Relaxed surfaces of Sc2MgN (P63/mmc)

Miller indices refer to the conventional cell with roughly a = 3.2 Å, c = 15.6 Å. A slab's termination, or an adsorbate's site, needn't be the most stable one. Unless it was free, the lattice is the bulk crystal's, which may come from another functional.

A (10-12) slab (8 Mg, 8 N and 16 Sc atoms), relaxed in PBEsol:
32
Lattice="3.2034 0 0 0 16.6541 0 0 0 25.2842" pbc="T T F"
Sc 0 5.599 7.614
Mg 0 2.501 8.337
Sc 1.602 16.272 8.401
N 1.602 6.408 8.676
N 0 14.936 8.775
Sc 1.602 13.484 9.237
Mg 0 10.593 9.28
Sc 0 7.278 9.947
Sc 1.602 4.703 10.088
Mg 1.602 1.54 10.926
Sc 0 15.385 10.944
N 0 5.557 11.345
N 1.602 13.917 11.36
Mg 1.602 9.535 11.729
Sc 0 12.485 11.761
Sc 1.602 6.376 12.578
Sc 0 3.808 12.706
Sc 1.602 14.353 13.524
Mg 0 0.649 13.556
N 1.602 4.627 13.939
N 0 12.922 13.924
Sc 1.602 11.453 14.34
Mg 0 8.644 14.358
Sc 0 5.481 15.197
Sc 1.602 2.906 15.337
Sc 0 13.354 16.047
Mg 1.602 16.245 16.004
N 1.602 11.902 16.509
N 0 3.776 16.608
Mg 1.602 7.683 16.948
Sc 0 10.567 16.883
Sc 1.602 4.585 17.67

A (0001) slab (2 Mg, 2 N and 4 Sc atoms), relaxed in PBEsol with the first 3 atoms held:
8
Lattice="3.2034 0 0 -1.6017 2.7742 0 0 0 27.8675" pbc="T T F"
Mg 1.602 0.925 12.566
Sc 0 1.849 15.301
N 0 0 16.492
Sc 1.602 0.925 7.426
N 0 0 8.649
Sc 0 1.849 9.823
Sc 1.602 0.925 17.705
Mg 0 1.849 20.376

A (10-10) slab (8 Mg, 8 N and 16 Sc atoms), relaxed in PBEsol:
32
Lattice="3.2034 0 0 0 15.7026 0 0 0 26.9215" pbc="T T F"
Mg 1.602 3.926 7.611
Sc 0 1.21 8.495
Sc 0 6.641 8.495
N 1.602 0.086 9.299
N 1.602 7.765 9.299
Sc 0 8.974 10.231
Sc 0 14.58 10.231
Mg 0 3.926 10.301
Mg 1.602 11.777 11.126
Sc 1.602 1.255 11.178
Sc 1.602 6.596 11.178
N 0 0.018 12.078
N 0 7.834 12.078
Sc 1.602 9.037 12.951
Sc 1.602 14.517 12.951
Mg 1.602 3.926 13.056
Mg 0 11.777 13.865
Sc 0 1.186 13.971
Sc 0 6.666 13.971
N 1.602 7.869 14.843
N 1.602 15.685 14.843
Sc 0 9.106 15.743
Sc 0 14.448 15.743
Mg 0 3.926 15.796
Mg 1.602 11.777 16.621
Sc 1.602 1.122 16.69
Sc 1.602 6.729 16.69
N 0 7.937 17.623
N 0 15.617 17.623
Sc 1.602 9.062 18.427
Sc 1.602 14.492 18.427
Mg 0 11.777 19.31

A (1 0 -1 13) slab (20 Mg, 20 N and 40 Sc atoms), relaxed in PBEsol with the first 39 atoms held:
80
Lattice="3.2034 0 0 1.6017 39.3349 0 0 0 28.6352" pbc="T T F"
Sc 3.203 39.193 11.804
Mg 1.602 32.166 11.88
N 1.602 22.121 11.972
Sc 3.203 5.048 12.141
Mg 1.602 12.075 12.064
Sc 1.602 24.292 12.325
N 3.203 1.181 12.526
Sc 3.203 17.406 12.726
Sc 1.602 36.65 12.911
Mg 3.203 29.623 12.987
N 3.203 19.577 13.08
Sc 1.602 2.505 13.248
Mg 3.203 9.531 13.172
Sc 3.203 21.748 13.433
N 3.203 37.973 13.633
Sc 1.602 14.863 13.834
Sc 3.203 34.106 14.019
Mg 1.602 27.079 14.095
N 1.602 17.034 14.187
Mg 1.602 6.988 14.279
Sc 1.602 39.296 14.356
Sc 1.602 19.204 14.54
N 1.602 35.429 14.741
Sc 3.203 12.319 14.941
Sc 1.602 31.563 15.126
Mg 3.203 24.536 15.202
N 3.203 14.49 15.295
Mg 3.203 4.444 15.387
Sc 3.203 36.752 15.463
Sc 3.203 16.661 15.648
N 3.203 32.886 15.848
Sc 1.602 9.775 16.049
Sc 3.203 29.019 16.233
Mg 1.602 21.992 16.31
N 1.602 11.946 16.402
Mg 1.602 1.901 16.494
Sc 1.602 34.209 16.571
Sc 1.602 14.117 16.755
N 1.602 30.342 16.956
Mg 3.203 2.91 7.633
Mg 1.602 22.073 7.825
Sc 3.203 27.425 8.373
Mg 1.602 0.4 8.605
Mg 3.203 19.605 8.812
Sc 1.602 24.945 9.371
Sc 1.602 4.974 9.616
N 1.602 27.147 9.674
Mg 1.602 37.238 9.738
Mg 1.602 17.112 9.931
N 3.203 6.332 10.345
Sc 3.203 22.467 10.508
Sc 3.203 2.427 10.672
Mg 3.203 34.719 10.829
N 3.203 24.647 10.871
Sc 1.602 7.534 11.045
Mg 3.203 14.615 11.02
Sc 3.203 26.814 11.17
N 1.602 3.728 11.424
Sc 1.602 19.942 11.602
Sc 3.203 7.219 17.186
Sc 1.602 26.519 17.322
Mg 3.203 19.42 17.407
N 3.203 9.403 17.493
Mg 1.602 38.658 17.46
Sc 3.203 31.667 17.693
Sc 3.203 11.587 17.871
N 3.203 27.818 18.056
Sc 1.602 4.714 18.34
Sc 3.203 23.966 18.348
N 1.602 6.893 18.622
Sc 1.602 29.153 18.801
Sc 1.602 9.075 18.978
N 1.602 25.281 19.113
Sc 1.602 21.524 19.463
N 3.203 4.397 19.826
Sc 3.203 26.57 19.9
Sc 3.203 6.587 20.134
N 3.203 22.717 20.181
Sc 1.602 24.065 20.88
Sc 1.602 4.147 21.145

A (20-23) slab (16 Mg, 16 N and 32 Sc atoms), relaxed in PBEsol with the first 31 atoms held:
64
Lattice="3.2034 0 0 1.6017 32.4893 0 0 0 26.9371" pbc="T T F"
Mg 1.602 2.136 11.219
Sc 3.203 13.08 11.249
Sc 1.602 23.682 11.189
N 3.203 6.168 11.33
Mg 1.602 10.2 11.442
Sc 1.602 31.745 11.412
Sc 3.203 21.144 11.472
N 3.203 30.357 12.001
Sc 1.602 7.082 12.529
Mg 3.203 18.026 12.56
Sc 1.602 28.97 12.59
N 1.602 22.057 12.671
Sc 3.203 4.543 12.813
Sc 1.602 15.145 12.753
Mg 3.203 26.089 12.783
N 3.203 13.757 13.342
Mg 3.203 1.426 13.9
Sc 1.602 12.37 13.931
Sc 3.203 22.971 13.87
N 1.602 5.457 14.012
Mg 3.203 9.489 14.124
Sc 3.203 31.034 14.094
Sc 1.602 20.433 14.154
N 1.602 29.647 14.683
Sc 3.203 6.371 15.211
Mg 1.602 17.315 15.241
Sc 3.203 28.259 15.271
Sc 3.203 14.434 15.434
N 3.203 21.347 15.353
Sc 1.602 3.833 15.495
Mg 1.602 25.378 15.465
Sc 3.203 5.954 7.633
Mg 3.203 2.873 8.567
N 1.602 6.862 8.629
Sc 3.203 32.438 8.836
Sc 1.602 21.857 8.956
N 1.602 31.129 9.308
Sc 3.203 7.77 9.871
Mg 1.602 18.763 9.908
Sc 3.203 29.719 9.915
N 3.203 22.735 9.96
Sc 1.602 5.218 10.143
Sc 3.203 15.816 10.18
Mg 1.602 26.884 10.234
N 1.602 14.504 10.654
N 1.602 13.041 16.01
Mg 1.602 0.635 16.454
Sc 1.602 22.294 16.532
Sc 3.203 11.608 16.57
N 3.203 4.795 16.709
Mg 1.602 8.767 16.738
Sc 1.602 30.288 16.767
Sc 3.203 19.735 16.862
N 3.203 28.879 17.374
Sc 1.602 5.622 17.797
Mg 3.203 16.51 17.793
Sc 1.602 27.57 17.849
Sc 1.602 13.654 18.084
N 1.602 20.704 18.067
Mg 3.203 24.653 18.114
N 3.203 12.248 18.686
Sc 3.203 21.591 19.063
Sc 1.602 10.949 19.163
Mg 3.203 8.065 19.311

A (10-11) slab (8 Mg, 8 N and 16 Sc atoms), relaxed in PBEsol with the first 13 atoms held:
32
Lattice="3.2034 0 0 1.6017 15.9458 0 0 0 26.7177" pbc="T T F"
N 3.203 6.766 11.3
Mg 1.602 2.74 11.527
Sc 1.602 15.831 11.962
Sc 1.602 7.778 12.417
N 3.203 14.498 12.666
Sc 3.203 5.272 12.914
Sc 1.602 13.165 13.369
Mg 3.203 10.31 13.804
N 1.602 6.284 14.032
Mg 3.203 2.257 14.259
Sc 3.203 15.348 14.694
Sc 3.203 7.295 15.149
N 1.602 14.015 15.397
Sc 3.203 6.248 7.635
N 1.602 7.234 8.553
Mg 3.203 3.249 8.823
Sc 1.602 0.349 9.339
Sc 3.203 8.244 9.717
N 1.602 15.029 9.923
Sc 1.602 5.722 10.197
Sc 3.203 13.671 10.643
Mg 1.602 10.796 11.112
Sc 1.602 4.797 15.684
Sc 3.203 12.633 16.071
Mg 1.602 9.817 16.477
N 3.203 5.866 16.793
Mg 1.602 1.678 16.877
Sc 1.602 14.803 17.407
Sc 1.602 6.796 17.798
N 3.203 13.451 18.124
Sc 1.602 12.2 18.711
Mg 3.203 9.35 19.103

A (30-32) slab (24 Mg, 24 N and 48 Sc atoms), relaxed in PBEsol with the first 44 atoms held:
96
Lattice="3.2034 0 0 0 47.4336 0 0 0 28.3559" pbc="T T F"
Mg 1.602 3.142 11.722
Mg 0 42.669 11.722
Sc 1.602 21.669 12.042
Sc 0 29.575 12.042
N 0 14.946 12.181
N 1.602 38.663 12.181
Sc 0 0.317 12.32
Sc 1.602 8.223 12.32
Mg 1.602 26.75 12.64
Mg 0 34.656 12.64
Sc 0 5.75 12.96
Sc 1.602 13.655 12.96
N 0 22.743 13.1
N 1.602 46.46 13.1
Sc 1.602 31.831 13.239
Sc 0 39.737 13.239
Mg 0 10.831 13.559
Mg 1.602 18.736 13.559
Sc 1.602 37.264 13.879
Sc 0 45.17 13.879
N 1.602 6.824 14.018
N 0 30.541 14.018
Sc 0 15.912 14.157
Sc 1.602 23.817 14.157
Mg 0 2.817 14.477
Mg 1.602 42.345 14.477
Sc 0 21.345 14.797
Sc 1.602 29.25 14.797
N 1.602 14.621 14.936
N 0 38.338 14.936
Sc 0 7.898 15.076
Sc 1.602 47.426 15.076
Mg 0 26.426 15.396
Mg 1.602 34.331 15.396
Sc 1.602 5.425 15.715
Sc 0 13.331 15.715
N 1.602 22.419 15.855
N 0 46.136 15.855
Sc 0 31.507 15.994
Sc 1.602 39.412 15.994
Mg 1.602 10.506 16.314
Mg 0 18.412 16.314
Sc 0 36.939 16.634
Sc 1.602 44.845 16.634
Sc 0 6.423 7.644
Mg 1.602 19.396 8.221
N 1.602 7.465 8.5
Sc 1.602 37.918 8.554
Sc 0 16.562 8.773
Mg 0 3.499 8.999
N 1.602 15.343 9.431
Sc 0 22.025 9.393
N 0 38.961 9.408
Sc 0 8.536 9.602
Sc 1.602 0.633 9.676
Mg 1.602 34.997 9.916
Sc 1.602 6.048 10.227
Sc 0 14.032 10.223
N 1.602 23.048 10.325
N 0 46.835 10.33
Sc 1.602 40.037 10.508
Sc 0 32.129 10.596
Mg 1.602 11.172 10.84
Mg 0 19.078 10.869
Sc 0 37.551 11.141
Sc 1.602 45.521 11.126
N 0 7.161 11.28
N 1.602 30.899 11.252
Sc 1.602 16.284 11.43
Sc 0 24.127 11.413
N 0 6.556 16.784
N 1.602 30.212 16.762
Sc 1.602 15.566 16.904
Sc 0 23.534 16.902
Mg 1.602 2.398 17.117
Mg 0 42.028 17.163
Sc 1.602 21.06 17.54
Sc 0 28.875 17.523
Sc 1.602 7.534 17.739
N 0 14.261 17.71
N 1.602 38.068 17.701
Sc 0 47.069 17.824
Mg 0 33.9 18.037
Mg 1.602 26.099 18.094
Sc 1.602 13.043 18.371
N 0 22.144 18.619
N 1.602 45.767 18.633
Sc 1.602 31.119 18.727
Sc 0 39.048 18.654
Mg 0 10.185 18.947
Sc 0 44.548 19.286
N 0 29.815 19.525
Sc 1.602 23.166 19.554
Mg 1.602 41.698 19.803
Sc 1.602 28.602 20.188
Mg 0 25.777 20.746
